Relaxed structures from a DFT study of Re on Mo's site in free-standing monolayer 2H-MoS2

They can include metastable forms and reference structures, such as a clean host or a free molecule. Learned potentials proposed many of the starting structures, and made any amorphous part.

A slab (Mo35ReS72, charge -2, net moment 3 μB), relaxed in r2SCAN+rVV10:
108
Lattice="19.0338 0 0 -9.5169 16.4837 0 0 0 19" pbc="T T F"
S 3.17 1.834 7.949
S 9.52 1.831 7.95
S 12.699 1.83 7.95
S 15.872 1.834 7.948
S 0.004 1.891 7.91
S -1.583 4.594 7.949
S 1.59 4.594 7.95
S 4.76 4.581 7.948
S 7.932 4.577 7.949
S 11.108 4.577 7.948
S 14.28 4.582 7.947
S -3.169 7.333 7.949
S 0.003 7.34 7.948
S 3.176 7.333 7.949
S 6.346 7.325 7.948
S 9.52 7.322 7.948
S 12.694 7.325 7.948
S -4.755 10.075 7.948
S -1.584 10.082 7.948
S 1.59 10.082 7.947
S 4.761 10.075 7.947
S 7.932 10.063 7.946
S 11.108 10.064 7.946
S -6.338 12.814 7.936
S -3.173 12.826 7.95
S 0.003 12.827 7.948
S 3.179 12.826 7.949
S 6.346 12.814 7.936
S 9.52 12.797 7.948
S -4.775 15.568 7.949
S -1.588 15.571 7.949
S 1.594 15.571 7.948
S 4.781 15.568 7.947
S 6.341 1.83 7.951
S -7.983 15.577 7.983
S 7.988 15.577 7.981
Mo 3.165 0.006 9.501
Mo 9.52 -0.001 9.499
Mo 15.875 0.006 9.499
Re 0.001 0.147 9.5
Mo 7.93 2.747 9.5
Mo 11.111 2.747 9.499
Mo -1.571 2.762 9.5
Mo 1.578 2.762 9.5
Mo 4.756 2.753 9.501
Mo 14.284 2.753 9.499
Mo -3.17 5.501 9.5
Mo 0.003 5.512 9.5
Mo 3.177 5.501 9.501
Mo 6.346 5.495 9.501
Mo 9.52 5.49 9.5
Mo 12.694 5.495 9.5
Mo -4.756 8.247 9.5
Mo 4.763 8.246 9.5
Mo 7.933 8.236 9.5
Mo 11.108 8.236 9.5
Mo -1.584 8.253 9.5
Mo 1.591 8.253 9.5
Mo -6.34 10.988 9.5
Mo -3.171 10.994 9.5
Mo 0.003 10.995 9.5
Mo 3.177 10.994 9.499
Mo 6.347 10.987 9.5
Mo 9.52 10.969 9.5
Mo -4.767 13.736 9.5
Mo -1.585 13.741 9.5
Mo 1.592 13.741 9.499
Mo 4.773 13.736 9.499
Mo 7.931 13.686 9.5
Mo 11.111 13.686 9.5
Mo -3.181 16.479 9.5
Mo 3.188 16.479 9.499
S 6.342 1.829 11.05
S 9.521 1.831 11.05
S 12.699 1.83 11.048
S 3.18 12.826 11.049
S -7.984 15.577 11.017
S 7.988 15.577 11.017
S 3.169 1.834 11.052
S 15.871 1.834 11.05
S 0.003 1.89 11.09
S -1.583 4.594 11.051
S 1.59 4.594 11.052
S 4.76 4.581 11.054
S 7.932 4.577 11.052
S 11.108 4.577 11.051
S 14.28 4.581 11.052
S -3.169 7.333 11.051
S 0.003 7.34 11.052
S 3.176 7.333 11.052
S 6.346 7.325 11.052
S 9.52 7.322 11.052
S 12.694 7.325 11.052
S -4.754 10.075 11.053
S -1.583 10.082 11.052
S 1.59 10.082 11.052
S 4.761 10.075 11.052
S 7.932 10.063 11.054
S 11.108 10.064 11.054
S -6.338 12.814 11.064
S -3.172 12.826 11.05
S 0.004 12.827 11.051
S 6.345 12.814 11.063
S 9.52 12.797 11.052
S -4.775 15.568 11.052
S -1.587 15.571 11.051
S 1.595 15.571 11.05
S 4.781 15.568 11.051

A slab (Mo35ReS72, net moment 1 μB), relaxed in HSE06:
108
Lattice="18.902 0 0 -9.451 16.3696 0 0 0 19" pbc="T T F"
S 0.001 1.874 7.929
S -6.297 12.722 7.944
S 6.298 12.722 7.942
S 9.452 12.698 7.948
S 3.143 1.824 7.953
S 6.294 1.819 7.955
S 9.45 1.818 7.952
S 12.607 1.819 7.952
S 15.76 1.824 7.951
S 4.723 4.549 7.953
S 7.874 4.543 7.953
S 11.027 4.544 7.952
S 14.18 4.549 7.951
S -1.576 4.568 7.951
S 1.577 4.568 7.952
S -3.15 7.284 7.952
S 0 7.289 7.951
S 3.15 7.283 7.952
S 6.298 7.271 7.953
S 9.451 7.268 7.953
S 12.604 7.271 7.952
S -4.723 10.003 7.952
S -1.575 10.011 7.952
S 1.575 10.011 7.952
S 4.723 10.003 7.951
S 7.87 9.989 7.953
S 11.033 9.989 7.953
S -3.155 12.737 7.955
S -0.001 12.739 7.952
S 3.154 12.737 7.953
S -7.928 15.462 7.986
S -4.747 15.464 7.955
S -1.582 15.465 7.954
S 1.581 15.464 7.952
S 4.747 15.464 7.952
S 7.929 15.462 7.985
Mo 3.131 0.007 9.501
Mo 6.288 0.001 9.501
Mo 9.451 0.002 9.499
Mo 12.613 0.001 9.498
Mo 15.77 0.006 9.498
Re 0 0.132 9.5
Mo 4.719 2.731 9.501
Mo 7.874 2.726 9.5
Mo 11.028 2.726 9.499
Mo 14.183 2.731 9.498
Mo -1.568 2.752 9.499
Mo 1.569 2.752 9.501
Mo -3.151 5.466 9.5
Mo 0 5.473 9.501
Mo 3.151 5.466 9.501
Mo 6.299 5.453 9.501
Mo 9.451 5.451 9.5
Mo 12.604 5.453 9.499
Mo -4.724 8.186 9.5
Mo -1.575 8.193 9.5
Mo 1.575 8.193 9.5
Mo 4.724 8.186 9.5
Mo 7.874 8.175 9.5
Mo 11.029 8.175 9.5
Mo -6.294 10.909 9.501
Mo -3.151 10.916 9.5
Mo 0 10.921 9.5
Mo 3.151 10.916 9.499
Mo 6.294 10.91 9.499
Mo 9.451 10.889 9.5
Mo -4.736 13.642 9.501
Mo -1.577 13.646 9.5
Mo 1.577 13.646 9.499
Mo 4.736 13.643 9.498
Mo 7.881 13.58 9.499
Mo 11.021 13.58 9.5
S 3.143 1.823 11.049
S 6.295 1.819 11.047
S 9.452 1.818 11.047
S 12.608 1.818 11.045
S 15.759 1.823 11.046
S 4.723 4.549 11.05
S 7.875 4.543 11.048
S 11.028 4.543 11.047
S 14.179 4.548 11.047
S -1.577 4.568 11.049
S 1.577 4.568 11.05
S -3.15 7.283 11.049
S 0 7.289 11.05
S 3.15 7.284 11.049
S 6.298 7.271 11.048
S 9.451 7.268 11.048
S 12.604 7.27 11.048
S -4.723 10.003 11.049
S -1.575 10.012 11.048
S 1.575 10.012 11.048
S 4.723 10.004 11.048
S 7.87 9.99 11.047
S 11.032 9.989 11.047
S -3.154 12.737 11.046
S 0 12.739 11.047
S 3.154 12.738 11.044
S -7.929 15.462 11.014
S -4.747 15.464 11.047
S -1.581 15.464 11.046
S 1.582 15.464 11.044
S 4.747 15.464 11.044
S 7.928 15.462 11.013
S 0 1.874 11.071
S -6.297 12.722 11.057
S 6.297 12.723 11.055
S 9.451 12.698 11.051

A slab (Mo35ReS72, charge +1), relaxed in HSE06:
108
Lattice="18.902 0 0 -9.451 16.3696 0 0 0 19" pbc="T T F"
S 3.154 1.822 7.949
S 12.6 1.822 7.949
S 15.748 1.822 7.948
S 9.451 12.728 7.948
S 4.731 15.464 7.95
S 0 1.803 7.961
S 6.301 1.822 7.951
S 9.45 1.821 7.95
S -1.575 4.543 7.952
S 1.575 4.543 7.953
S 4.727 4.548 7.952
S 7.876 4.548 7.951
S 11.025 4.549 7.951
S 14.175 4.549 7.95
S -3.152 7.274 7.952
S 0 7.274 7.953
S 3.151 7.274 7.953
S 6.301 7.275 7.951
S 9.451 7.275 7.951
S 12.6 7.276 7.951
S -4.729 10.005 7.952
S -1.577 10.004 7.952
S 1.576 10.004 7.952
S 4.728 10.004 7.952
S 7.877 10.002 7.95
S 11.025 10.002 7.951
S -6.305 12.736 7.952
S -3.153 12.734 7.952
S 0 12.734 7.951
S 3.153 12.734 7.951
S 6.305 12.735 7.951
S -7.891 15.47 7.961
S -4.731 15.464 7.952
S -1.578 15.464 7.952
S 1.577 15.464 7.951
S 7.892 15.47 7.96
Re 0 0.001 9.5
Mo 3.144 0.005 9.501
Mo 6.296 0.004 9.5
Mo 9.451 0.003 9.499
Mo 12.606 0.004 9.498
Mo 15.758 0.005 9.499
Mo 1.575 2.722 9.501
Mo 4.726 2.73 9.501
Mo 7.876 2.73 9.5
Mo 11.026 2.73 9.499
Mo 14.176 2.73 9.499
Mo 17.327 2.722 9.5
Mo 0 5.452 9.501
Mo 3.151 5.453 9.501
Mo 6.301 5.457 9.501
Mo 9.451 5.457 9.5
Mo 12.6 5.457 9.499
Mo 15.751 5.453 9.5
Mo -1.576 8.184 9.5
Mo 1.576 8.183 9.5
Mo 4.727 8.185 9.5
Mo 7.876 8.185 9.5
Mo 11.025 8.185 9.5
Mo 14.174 8.185 9.5
Mo -3.153 10.915 9.499
Mo 0 10.914 9.499
Mo 3.153 10.915 9.499
Mo 6.305 10.916 9.499
Mo 9.451 10.913 9.5
Mo 12.597 10.916 9.5
Mo -4.731 13.645 9.5
Mo -1.577 13.644 9.499
Mo 1.577 13.644 9.498
Mo 4.731 13.645 9.498
Mo 7.882 13.646 9.499
Mo 11.02 13.646 9.5
S -0.001 1.802 11.04
S 6.302 1.821 11.049
S 9.451 1.821 11.048
S 12.6 1.821 11.047
S -1.575 4.543 11.048
S 1.574 4.543 11.049
S 7.877 4.548 11.049
S 11.025 4.548 11.048
S 14.174 4.548 11.048
S -3.152 7.274 11.047
S 0 7.274 11.048
S 3.151 7.274 11.048
S 6.302 7.276 11.049
S 9.451 7.275 11.049
S 12.6 7.275 11.048
S -4.728 10.005 11.047
S -1.576 10.005 11.047
S 1.576 10.005 11.047
S 4.728 10.005 11.047
S 7.876 10.003 11.048
S 11.025 10.003 11.049
S -6.305 12.736 11.048
S -3.153 12.734 11.047
S 0 12.735 11.046
S 3.153 12.735 11.046
S 6.305 12.736 11.047
S -7.892 15.47 11.039
S -4.73 15.463 11.048
S -1.577 15.463 11.047
S 1.577 15.463 11.046
S 4.73 15.463 11.046
S 7.891 15.47 11.038
S 3.154 1.822 11.052
S 15.748 1.822 11.05
S 4.727 4.548 11.05
S 9.451 12.728 11.051

A slab (Mo35ReS72, charge -1, net moment 2 μB), relaxed in HSE06:
108
Lattice="18.902 0 0 -9.451 16.3696 0 0 0 19" pbc="T T F"
S -0.001 1.806 7.976
S 3.16 1.823 7.953
S 6.304 1.819 7.956
S 9.451 1.818 7.956
S 12.597 1.819 7.957
S 15.742 1.825 7.954
S 1.575 4.55 7.956
S 4.728 4.549 7.956
S 7.877 4.548 7.955
S 11.025 4.548 7.955
S -1.575 4.552 7.955
S 14.174 4.551 7.957
S -3.151 7.278 7.955
S 0 7.277 7.956
S 3.151 7.277 7.956
S 6.3 7.275 7.955
S 9.451 7.274 7.955
S 12.602 7.276 7.955
S -4.723 10.002 7.956
S -1.574 10.004 7.955
S 1.574 10.004 7.955
S 4.724 10.002 7.956
S 7.875 10 7.956
S 11.028 10 7.957
S -6.296 12.729 7.956
S -3.148 12.731 7.956
S 0 12.73 7.955
S 3.149 12.731 7.957
S 6.299 12.731 7.956
S 9.452 12.721 7.953
S -7.885 15.464 7.974
S -4.722 15.458 7.956
S -1.573 15.459 7.956
S 1.573 15.459 7.956
S 4.723 15.458 7.956
S 7.889 15.468 7.977
Re 0.007 -0.001 9.5
Mo 3.165 0.01 9.5
Mo 9.451 0 9.5
Mo 15.735 0.013 9.5
Mo 1.592 2.734 9.5
Mo 4.73 2.73 9.5
Mo 7.878 2.729 9.5
Mo 11.024 2.729 9.5
Mo 14.171 2.732 9.5
Mo 17.308 2.738 9.5
Mo -3.15 5.461 9.5
Mo 0 5.459 9.5
Mo 3.15 5.459 9.5
Mo 6.302 5.457 9.5
Mo 9.451 5.456 9.5
Mo 12.599 5.458 9.5
Mo -4.725 8.185 9.5
Mo -1.575 8.187 9.5
Mo 1.575 8.187 9.5
Mo 4.726 8.185 9.5
Mo 7.876 8.182 9.5
Mo 11.027 8.182 9.5
Mo -6.297 10.911 9.5
Mo -3.148 10.912 9.5
Mo 0 10.913 9.5
Mo 3.149 10.912 9.5
Mo 6.298 10.912 9.5
Mo 9.451 10.907 9.5
Mo -4.722 13.639 9.5
Mo -1.573 13.64 9.5
Mo 1.574 13.64 9.5
Mo 4.724 13.64 9.5
Mo 7.88 13.623 9.5
Mo 11.026 13.622 9.5
Mo -3.147 16.368 9.5
Mo 3.148 16.367 9.5
S -0.001 1.805 11.024
S 3.16 1.823 11.046
S 6.304 1.819 11.044
S 9.451 1.818 11.045
S 12.597 1.819 11.044
S 15.742 1.825 11.047
S 1.575 4.549 11.044
S 4.727 4.549 11.044
S 7.877 4.548 11.045
S 11.025 4.548 11.045
S -1.575 4.552 11.045
S 14.174 4.551 11.044
S -3.151 7.278 11.045
S 0 7.277 11.044
S 3.151 7.277 11.044
S 6.3 7.275 11.045
S 9.451 7.274 11.045
S 12.602 7.276 11.045
S -4.723 10.002 11.045
S -1.573 10.004 11.045
S 1.574 10.004 11.045
S 4.724 10.002 11.044
S 7.874 10 11.044
S 11.028 10 11.044
S -6.296 12.729 11.045
S -3.148 12.731 11.044
S 0 12.73 11.045
S 3.149 12.731 11.044
S 6.299 12.731 11.044
S 9.452 12.721 11.047
S -7.885 15.465 11.025
S -4.722 15.458 11.044
S -1.573 15.459 11.045
S 1.573 15.459 11.045
S 4.723 15.458 11.045
S 7.889 15.468 11.023

A slab (Mo35ReS72, charge -1), relaxed in HSE06:
108
Lattice="18.902 0 0 -9.451 16.3696 0 0 0 19" pbc="T T F"
S 0.001 1.939 7.88
S 0 7.304 7.948
S 4.718 9.999 7.95
S -6.291 12.708 7.933
S 6.291 12.707 7.931
S 9.451 12.662 7.948
S 3.124 1.82 7.957
S 6.283 1.814 7.957
S 9.45 1.813 7.953
S 12.619 1.814 7.955
S 15.779 1.82 7.955
S 4.715 4.544 7.953
S 7.871 4.534 7.954
S 11.031 4.535 7.953
S 14.187 4.544 7.952
S -1.575 4.588 7.951
S 1.575 4.588 7.951
S -3.148 7.289 7.951
S 3.147 7.289 7.951
S 6.293 7.262 7.953
S 9.451 7.257 7.954
S 12.608 7.262 7.953
S -4.718 9.999 7.951
S -1.575 10.018 7.951
S 1.574 10.018 7.951
S 7.862 9.973 7.955
S 11.04 9.974 7.955
S -3.159 12.74 7.957
S -0.001 12.743 7.952
S 3.158 12.74 7.956
S -7.981 15.445 8.023
S 7.982 15.446 8.021
S -4.768 15.463 7.956
S -1.588 15.464 7.955
S 1.586 15.464 7.954
S 4.767 15.463 7.953
Mo 9.451 -0.001 9.499
Re 0 0.271 9.5
Mo 4.705 2.728 9.501
Mo 7.87 2.718 9.5
Mo 11.032 2.718 9.499
Mo 14.197 2.728 9.499
Mo -1.545 2.777 9.499
Mo 1.545 2.777 9.501
Mo 6.293 5.445 9.5
Mo 9.451 5.44 9.5
Mo 12.609 5.445 9.499
Mo -3.15 5.476 9.5
Mo 0 5.496 9.5
Mo 3.149 5.476 9.5
Mo -4.72 8.184 9.5
Mo -1.574 8.203 9.5
Mo 1.574 8.203 9.5
Mo 4.72 8.184 9.5
Mo 7.87 8.161 9.5
Mo 11.032 8.161 9.5
Mo -6.283 10.903 9.5
Mo -3.15 10.917 9.5
Mo 0 10.926 9.499
Mo 3.15 10.917 9.499
Mo 6.283 10.903 9.499
Mo 9.451 10.863 9.5
Mo 7.879 13.519 9.499
Mo 11.023 13.518 9.501
Mo -4.746 13.639 9.501
Mo -1.578 13.647 9.5
Mo 1.578 13.647 9.499
Mo 4.745 13.639 9.498
Mo -6.342 16.367 9.501
Mo -3.174 16.366 9.501
Mo 3.173 16.366 9.498
Mo 6.341 16.367 9.499
S 3.123 1.82 11.044
S 6.283 1.814 11.044
S 9.451 1.813 11.046
S 12.619 1.813 11.042
S 15.778 1.82 11.042
S 4.715 4.544 11.048
S 7.871 4.534 11.046
S 11.031 4.534 11.046
S 14.187 4.544 11.047
S -1.575 4.588 11.049
S 1.575 4.588 11.049
S -3.148 7.289 11.049
S 3.147 7.29 11.049
S 6.293 7.262 11.047
S 9.451 7.257 11.046
S 12.608 7.262 11.047
S -1.574 10.018 11.049
S 1.574 10.019 11.048
S 4.717 10 11.049
S 7.862 9.974 11.045
S 11.039 9.973 11.045
S -3.158 12.74 11.043
S 0 12.743 11.047
S 3.158 12.74 11.041
S -7.982 15.445 10.978
S 7.981 15.445 10.977
S -4.768 15.463 11.046
S -1.587 15.464 11.045
S 1.587 15.464 11.044
S 4.767 15.463 11.043
S 0 1.939 11.12
S 0 7.304 11.051
S -4.718 9.999 11.05
S -6.291 12.707 11.069
S 6.29 12.708 11.067
S 9.45 12.662 11.052

A slab (Mo35ReS72, charge +1), relaxed in rev-vdW-DF2:
108
Lattice="19.0201 0 0 -9.5101 16.4719 0 0 0 19" pbc="T T F"
S 0 1.812 7.941
S 3.174 1.833 7.928
S 6.342 1.832 7.93
S 9.51 1.832 7.931
S 12.678 1.832 7.931
S 15.845 1.833 7.93
S -1.585 4.57 7.933
S 1.585 4.57 7.933
S 4.758 4.576 7.931
S 7.926 4.576 7.931
S 11.094 4.576 7.931
S 14.262 4.576 7.931
S -3.172 7.318 7.933
S 0 7.317 7.933
S 3.171 7.318 7.933
S 6.341 7.32 7.931
S 9.51 7.32 7.93
S 12.678 7.32 7.931
S -4.758 10.066 7.932
S -1.586 10.065 7.932
S 1.587 10.065 7.933
S 4.758 10.066 7.933
S 7.926 10.064 7.931
S 11.094 10.063 7.93
S -6.345 12.814 7.931
S -3.173 12.813 7.932
S 0 12.813 7.932
S 3.174 12.814 7.933
S 6.345 12.815 7.932
S 9.51 12.806 7.928
S -7.942 15.566 7.941
S -4.76 15.56 7.931
S -1.587 15.56 7.932
S 1.587 15.56 7.933
S 4.761 15.56 7.932
S 7.94 15.567 7.942
Re 0 0.001 9.5
Mo 3.165 0.005 9.499
Mo 6.336 0.004 9.5
Mo 9.51 0.003 9.5
Mo 12.685 0.004 9.501
Mo 15.856 0.006 9.501
Mo 1.587 2.738 9.5
Mo 4.757 2.747 9.5
Mo 7.926 2.747 9.5
Mo 11.094 2.747 9.5
Mo 14.263 2.747 9.501
Mo 17.434 2.737 9.501
Mo 0 5.484 9.501
Mo 3.171 5.485 9.501
Mo 6.341 5.491 9.5
Mo 9.51 5.491 9.5
Mo 12.678 5.491 9.5
Mo 15.848 5.485 9.501
Mo -1.586 8.233 9.5
Mo 1.586 8.233 9.5
Mo 4.757 8.235 9.5
Mo 7.926 8.235 9.5
Mo 11.094 8.234 9.5
Mo 14.262 8.235 9.5
Mo -3.173 10.982 9.499
Mo 0 10.981 9.5
Mo 3.174 10.982 9.5
Mo 6.345 10.983 9.5
Mo 9.51 10.979 9.5
Mo 12.674 10.982 9.5
Mo -4.761 13.73 9.499
Mo -1.587 13.729 9.5
Mo 1.587 13.729 9.5
Mo 4.761 13.731 9.5
Mo 7.933 13.729 9.5
Mo 11.087 13.728 9.499
S 0 1.812 11.059
S 3.175 1.833 11.071
S 6.342 1.832 11.069
S 9.51 1.832 11.069
S 12.678 1.833 11.07
S 15.845 1.833 11.072
S -1.585 4.57 11.069
S 1.585 4.569 11.069
S 4.758 4.576 11.07
S 7.926 4.576 11.069
S 11.094 4.576 11.069
S 14.262 4.577 11.07
S -3.172 7.318 11.068
S 0 7.318 11.068
S 3.171 7.318 11.068
S 6.341 7.32 11.069
S 9.51 7.32 11.069
S 12.678 7.32 11.069
S -4.758 10.066 11.067
S -1.586 10.066 11.067
S 1.586 10.066 11.067
S 4.758 10.067 11.068
S 7.926 10.064 11.069
S 11.094 10.063 11.069
S -6.345 12.814 11.067
S -3.173 12.813 11.067
S 0 12.813 11.067
S 3.173 12.814 11.067
S 6.346 12.815 11.068
S 9.51 12.806 11.072
S -7.941 15.566 11.058
S -4.76 15.559 11.068
S -1.587 15.56 11.067
S 1.586 15.559 11.067
S 4.76 15.56 11.069
S 7.942 15.567 11.059

A slab (Mo80ReS162, charge +1), relaxed in r2SCAN+rVV10:
243
Lattice="28.5506 0 0 -14.2753 24.7256 0 0 0 19" pbc="T T F"
S 3.176 1.834 7.941
S 6.346 1.834 7.943
S 9.518 1.833 7.944
S 12.689 1.833 7.944
S 15.861 1.833 7.944
S 19.033 1.834 7.943
S 22.204 1.834 7.944
S 25.374 1.834 7.942
S -1.586 4.571 7.945
S 1.585 4.572 7.945
S 4.761 4.579 7.943
S 7.933 4.58 7.944
S 11.104 4.58 7.944
S 14.275 4.58 7.944
S 17.446 4.58 7.944
S 20.618 4.58 7.944
S 23.789 4.579 7.944
S -3.173 7.321 7.945
S 0 7.32 7.945
S 3.173 7.321 7.945
S 6.347 7.326 7.944
S 9.518 7.327 7.944
S 12.69 7.326 7.944
S 15.861 7.326 7.944
S 19.032 7.327 7.944
S 22.204 7.326 7.944
S -4.76 10.071 7.944
S -1.587 10.069 7.945
S 1.587 10.069 7.945
S 4.76 10.071 7.944
S 7.932 10.073 7.944
S 11.104 10.073 7.944
S 14.275 10.073 7.944
S 17.447 10.073 7.944
S 20.619 10.073 7.944
S -6.346 12.82 7.944
S -3.173 12.819 7.945
S 0 12.818 7.945
S 3.173 12.819 7.945
S 6.346 12.82 7.944
S 9.518 12.82 7.944
S 12.69 12.819 7.944
S 15.861 12.819 7.944
S 19.033 12.82 7.944
S -7.933 15.568 7.944
S -4.761 15.568 7.945
S -1.587 15.568 7.945
S 1.587 15.568 7.945
S 4.76 15.568 7.945
S 7.933 15.568 7.944
S 11.104 15.566 7.944
S 14.275 15.565 7.944
S 17.447 15.566 7.944
S -9.522 18.317 7.944
S -6.348 18.317 7.945
S -3.174 18.316 7.945
S 0 18.316 7.945
S 3.174 18.316 7.945
S 6.348 18.317 7.945
S 9.522 18.317 7.945
S 12.69 18.312 7.943
S 15.86 18.312 7.943
S -11.109 21.066 7.944
S -7.936 21.065 7.944
S -4.762 21.065 7.945
S -1.587 21.064 7.945
S 1.587 21.064 7.945
S 4.762 21.065 7.945
S 7.936 21.066 7.945
S 11.109 21.067 7.945
S 14.275 21.058 7.94
S -9.523 23.813 7.943
S -6.348 23.813 7.944
S -3.174 23.812 7.944
S 0 23.811 7.944
S 3.174 23.812 7.944
S 6.348 23.813 7.945
S 9.524 23.814 7.945
S 0 1.811 7.955
S -12.708 23.82 7.954
S 12.707 23.821 7.956
Re 0 0.001 9.5
Mo 3.166 0.005 9.499
Mo 6.339 0.004 9.5
Mo 9.515 0.002 9.5
Mo 12.689 0.002 9.5
Mo 15.862 0.002 9.5
Mo 19.036 0.003 9.5
Mo 22.212 0.004 9.501
Mo 25.386 0.006 9.501
Mo 1.587 2.739 9.5
Mo 4.76 2.748 9.5
Mo 7.932 2.749 9.5
Mo 11.103 2.749 9.5
Mo 14.275 2.749 9.5
Mo 17.447 2.749 9.5
Mo 20.619 2.749 9.5
Mo 23.79 2.749 9.501
Mo 26.964 2.738 9.501
Mo 0 5.486 9.501
Mo 3.173 5.487 9.501
Mo 6.346 5.494 9.5
Mo 9.518 5.495 9.5
Mo 12.69 5.495 9.5
Mo 15.861 5.495 9.5
Mo 19.032 5.495 9.5
Mo 22.204 5.495 9.5
Mo 25.377 5.488 9.501
Mo -1.587 8.236 9.5
Mo 1.586 8.236 9.5
Mo 4.76 8.238 9.5
Mo 7.932 8.241 9.5
Mo 11.104 8.242 9.5
Mo 14.275 8.242 9.5
Mo 17.447 8.242 9.5
Mo 20.618 8.241 9.5
Mo 23.79 8.238 9.5
Mo -6.346 10.988 9.5
Mo -3.173 10.986 9.5
Mo 0 10.985 9.5
Mo 3.173 10.986 9.5
Mo 6.346 10.988 9.5
Mo 9.518 10.988 9.5
Mo 12.69 10.988 9.5
Mo 15.861 10.988 9.5
Mo 19.033 10.988 9.5
Mo -7.933 13.736 9.5
Mo -4.76 13.735 9.5
Mo -1.587 13.735 9.5
Mo 1.587 13.735 9.5
Mo 4.76 13.735 9.5
Mo 7.933 13.736 9.5
Mo 11.104 13.735 9.5
Mo 14.275 13.735 9.5
Mo 17.446 13.735 9.5
Mo -9.52 16.485 9.5
Mo -6.348 16.485 9.5
Mo -3.174 16.484 9.5
Mo 0 16.484 9.5
Mo 3.174 16.484 9.5
Mo 6.348 16.485 9.5
Mo 9.52 16.485 9.5
Mo 12.69 16.482 9.5
Mo 15.86 16.482 9.5
Mo -7.936 19.233 9.5
Mo -4.762 19.233 9.5
Mo -1.587 19.232 9.5
Mo 1.587 19.232 9.5
Mo 4.762 19.233 9.5
Mo 7.936 19.234 9.5
Mo 11.109 19.234 9.5
Mo 14.275 19.229 9.5
Mo 17.441 19.233 9.499
Mo -9.524 21.982 9.499
Mo -6.349 21.982 9.5
Mo -3.175 21.981 9.5
Mo 0 21.98 9.5
Mo 3.175 21.981 9.5
Mo 6.35 21.982 9.5
Mo 9.525 21.983 9.5
Mo 12.698 21.982 9.5
Mo 15.853 21.982 9.499
S 0 1.81 11.045
S -12.707 23.82 11.045
S 12.708 23.821 11.046
S 3.177 1.834 11.059
S 6.346 1.834 11.056
S 9.518 1.833 11.056
S 12.689 1.833 11.056
S 15.861 1.833 11.056
S 19.033 1.834 11.056
S 22.204 1.834 11.057
S 25.374 1.834 11.06
S -1.586 4.572 11.056
S 1.585 4.571 11.056
S 4.762 4.579 11.057
S 7.933 4.58 11.056
S 11.104 4.58 11.056
S 14.275 4.58 11.056
S 17.446 4.58 11.056
S 20.617 4.58 11.056
S 23.789 4.58 11.057
S -3.174 7.322 11.055
S 0 7.321 11.056
S 3.173 7.321 11.055
S 6.347 7.326 11.056
S 9.518 7.327 11.056
S 12.69 7.326 11.056
S 15.861 7.326 11.056
S 19.032 7.327 11.056
S 22.204 7.326 11.056
S -4.76 10.071 11.056
S -1.587 10.069 11.055
S 1.587 10.069 11.055
S 4.76 10.071 11.056
S 7.932 10.073 11.056
S 11.104 10.073 11.056
S 14.275 10.073 11.056
S 17.447 10.073 11.056
S 20.619 10.073 11.056
S -6.346 12.82 11.056
S -3.173 12.819 11.055
S 0 12.818 11.055
S 3.173 12.819 11.055
S 6.346 12.82 11.056
S 9.518 12.82 11.056
S 12.69 12.819 11.056
S 15.861 12.819 11.056
S 19.033 12.82 11.056
S -7.933 15.568 11.056
S -4.761 15.568 11.055
S -1.587 15.568 11.055
S 1.587 15.568 11.055
S 4.76 15.568 11.055
S 7.933 15.568 11.056
S 11.104 15.566 11.056
S 14.275 15.565 11.056
S 17.447 15.566 11.056
S -9.522 18.317 11.055
S -6.348 18.317 11.055
S -3.174 18.316 11.055
S 0 18.316 11.055
S 3.174 18.316 11.055
S 6.348 18.317 11.055
S 9.522 18.317 11.055
S 12.691 18.312 11.057
S 15.86 18.312 11.056
S -11.109 21.066 11.055
S -7.936 21.065 11.055
S -4.762 21.065 11.055
S -1.587 21.064 11.055
S 1.587 21.064 11.055
S 4.762 21.065 11.055
S 7.936 21.066 11.055
S 11.11 21.067 11.056
S 14.276 21.058 11.06
S -9.524 23.813 11.056
S -6.348 23.813 11.055
S -3.174 23.812 11.056
S 0 23.811 11.056
S 3.174 23.812 11.056
S 6.348 23.813 11.055
S 9.524 23.814 11.056
